Relaxed structures: Ag2RhBr6

Sheets with different numbers of (0001) layers were taken from layered Ag2RhBr6, stacked as in the bulk. Each sheet stands free in vacuum, and its atoms and in-plane lattice relaxed.

Ag2RhBr6 (P-31m), relaxed in rVV10:
{"group": "P-31m", "cell": {"a": 6.91, "c": 5.923}, "sites": [["Ag", "2c", "1/3", "2/3", 0], ["Br", "6k", 0, 0.2989, 0.2485], ["Rh", "1a", 0, 0, 0]]}

A sheet of Ag2RhBr6 (P-31m), 1 layer, relaxed in r2SCAN+D3(BJ):
9
Lattice="6.7642 0 0 -3.3821 5.8579 0 0 0 15.9432" pbc="T T F"
Br 4.757 0 6.505
Br 1.004 1.739 6.505
Br -2.378 4.119 6.505
Rh 0 0 7.972
Ag 3.382 1.953 7.972
Ag 0 3.905 7.972
Br 2.008 0 9.438
Br -1.004 1.739 9.438
Br 2.378 4.119 9.438

A sheet of Ag2RhBr6 (P-31m), 1 layer, relaxed in rVV10:
9
Lattice="6.8735 0 0 -3.4368 5.9527 0 0 0 15.9432" pbc="T T F"
Br 4.832 0 6.48
Br 1.021 1.768 6.48
Br -2.416 4.185 6.48
Rh 0 0 7.972
Ag 3.437 1.984 7.972
Ag 0 3.968 7.972
Br 2.041 0 9.463
Br -1.021 1.768 9.463
Br 2.416 4.185 9.463

A sheet of Ag2RhBr6 (P-31m), 2 layers, relaxed in r2SCAN+D3(BJ):
18
Lattice="6.7746 0 0 -3.3873 5.867 0 0 0 21.8625" pbc="T T F"
Br 4.773 0 6.475
Br 1.001 1.733 6.475
Br -2.387 4.134 6.475
Ag 3.387 1.956 7.921
Ag 0 3.911 7.921
Rh 0 0 7.952
Br 2.028 0 9.393
Br -1.014 1.756 9.393
Br 2.373 4.111 9.393
Br 4.747 0 12.469
Br 1.014 1.756 12.469
Br -2.373 4.111 12.469
Rh 0 0 13.911
Ag 3.387 1.956 13.941
Ag 0 3.911 13.941
Br 2.002 0 15.388
Br -1.001 1.733 15.388
Br 2.387 4.134 15.388

A sheet of Ag2RhBr6 (P-31m), 2 layers, relaxed in rVV10:
18
Lattice="6.8963 0 0 -3.4481 5.9723 0 0 0 21.8625" pbc="T T F"
Br 4.863 0 6.505
Br 1.017 1.761 6.505
Br -2.432 4.212 6.505
Rh 0 0 8.015
Ag 3.448 1.991 7.958
Ag 0 3.982 7.958
Br 2.075 0 9.467
Br -1.037 1.797 9.467
Br 2.411 4.175 9.467
Br 4.821 0 12.395
Br 1.037 1.797 12.395
Br -2.411 4.175 12.395
Rh 0 0 13.848
Ag 3.448 1.991 13.905
Ag 0 3.982 13.905
Br 2.033 0 15.358
Br -1.017 1.761 15.358
Br 2.432 4.212 15.358
